Relaxed surfaces of GdNi2B2 (I4/mmm)

Miller indices refer to the conventional cell with roughly a = 3.6 Å, c = 9.4 Å. A slab's termination, or an adsorbate's site, needn't be the most stable one. Unless it was free, the lattice is the bulk crystal's, which may come from another functional.

A (103) slab (10 B, 5 Gd and 10 Ni atoms, net moment 37 μB), relaxed in r2SCAN:
25
Lattice="3.5105 0 0 -1.7553 7.2026 0 0 0 26.1582" pbc="T T F"
Ni 1.755 1.958 8.133
Gd 1.755 4.845 8.18
B 0 7.149 8.297
B 0 2.77 8.881
Ni 0 0.499 8.971
Ni 0 6.257 10.086
B 0 4.06 10.196
Gd 1.755 1.977 10.844
B 1.755 6.887 10.819
Ni 1.755 4.912 11.14
Ni 0 3.721 12.412
B 0 1.808 13.087
B 1.755 4.401 13.072
Gd 0 6.706 13.079
Ni 1.755 2.487 13.746
Ni 0 1.297 15.018
Gd 0 4.232 15.314
B 1.755 6.525 15.34
B 1.755 2.149 15.962
Ni 0 7.154 16.072
Ni 1.755 5.71 17.187
B 1.755 3.439 17.277
B 0 6.263 17.861
Gd 0 1.364 17.978
Ni 0 4.251 18.025

A (001) slab (6 B, 3 Gd and 6 Ni atoms, net moment 23.4 μB), relaxed in r2SCAN with the first 5 atoms held:
15
Lattice="3.5105 0 0 0 3.5105 0 0 0 28.6858" pbc="T T F"
Gd 1.755 1.755 12.604
B 0 0 14.041
Ni 1.755 0 15.061
Ni 0 1.755 15.061
B 1.755 1.755 16.082
Gd 0 0 7.826
B 1.755 1.755 9.061
Ni 1.755 0 10.165
Ni 0 1.755 10.165
B 0 0 11.178
Gd 0 0 17.506
B 1.755 1.755 18.938
Ni 1.755 0 19.949
Ni 0 1.755 19.949
B 0 0 20.725

A (116) slab (18 B, 9 Gd and 18 Ni atoms, net moment 69.1 μB), relaxed in r2SCAN with the first 15 atoms held:
45
Lattice="4.9646 0 0 0 8.9223 0 0 0 26.6537" pbc="T T F"
B 2.482 6.205 11.792
Gd 2.482 3.341 11.96
Ni 1.241 7.803 11.96
Ni 3.723 7.803 11.96
B 2.482 0.478 12.128
B 0 4.133 13.159
Gd 0 1.27 13.327
Ni 1.241 5.731 13.327
Ni 3.723 5.731 13.327
B 0 7.329 13.495
B 2.482 2.061 14.526
Ni 1.241 3.659 14.694
Ni 3.723 3.659 14.694
Gd 2.482 8.12 14.694
B 2.482 5.257 14.862
Gd 0 0.894 7.926
B 0 3.859 7.969
Ni 1.194 5.373 8.172
Ni 3.77 5.373 8.172
B 0 7.003 8.672
B 2.482 1.437 9.067
Ni 1.267 3.092 9.248
Ni 3.698 3.092 9.248
Gd 2.482 7.619 9.228
B 2.482 4.74 9.513
B 0 8.108 10.111
Ni 1.229 0.931 10.588
Ni 3.736 0.931 10.588
B 0 2.503 10.712
Gd 0 5.376 10.727
B 0 0.036 15.942
Gd 0 6.086 15.927
Ni 1.229 1.608 16.066
Ni 3.736 1.608 16.066
B 0 3.354 16.542
B 2.482 6.721 17.141
Gd 2.482 3.842 17.426
Ni 1.267 8.37 17.406
Ni 3.698 8.37 17.406
B 2.482 1.102 17.586
B 0 4.458 17.981
Ni 1.194 6.088 18.482
Ni 3.77 6.088 18.482
Gd 0 1.645 18.727
B 0 7.603 18.685

A (114) slab (14 B, 7 Gd and 14 Ni atoms, net moment 53.3 μB), relaxed in r2SCAN with the first 15 atoms held:
35
Lattice="4.9646 0 0 2.4823 6.9855 0 0 0 26.8788" pbc="T T F"
B 4.965 4.139 11.183
Ni 1.241 2.539 11.331
Ni 3.723 2.539 11.331
B 4.965 0.939 11.479
Gd 2.482 5.15 12.204
B 2.482 2.375 12.929
Ni 1.241 0.775 13.077
Ni 3.723 0.775 13.077
B 4.965 6.161 13.225
Gd 4.965 3.386 13.95
B 4.965 0.611 14.675
Ni 3.723 5.996 14.823
Ni 6.206 5.996 14.823
B 2.482 4.397 14.971
Gd 2.482 1.622 15.696
Ni 3.755 6.52 8.21
Ni 6.175 6.52 8.21
B 4.965 5.007 8.28
B 2.482 1.146 8.435
Gd 4.965 2.119 8.47
B 2.482 2.502 9.557
Ni 3.679 4.401 9.629
Ni 6.25 4.401 9.629
B 2.482 6.149 9.651
Gd 4.965 6.909 10.656
B 4.965 5.85 16.444
Ni 3.719 4.238 16.551
Ni 6.21 4.238 16.551
B 4.965 2.639 16.789
Gd 2.482 6.817 17.515
Ni 1.307 2.347 18.227
Ni 3.658 2.347 18.227
B 2.482 3.994 18.188
B 2.482 0.766 18.351
Gd 4.965 4.857 19.038
